Relaxed surfaces of Si2Te (Cmcm)

Miller indices refer to the conventional cell with roughly a = 4.0 Å, b = 20.8 Å, c = 3.9 Å. A slab's termination, or an adsorbate's site, needn't be the most stable one. Unless it was free, the lattice is the bulk crystal's, which may come from another functional.

A (010) slab (8 Si and 4 Te atoms), relaxed in r2SCAN+rVV10:
12
Lattice="3.8301 0 0 0 3.975 0 0 0 31.7362" pbc="T T F"
Te 2.873 0 7.143
Si 0.958 0 8.782
Si 0.958 1.987 10.081
Si 2.873 1.987 11.452
Si 2.873 0 12.75
Te 0.958 0 14.399
Te 2.873 1.987 17.338
Si 0.958 1.987 18.986
Si 0.958 0 20.284
Si 2.873 0 21.655
Si 2.873 1.987 22.954
Te 0.958 1.987 24.593
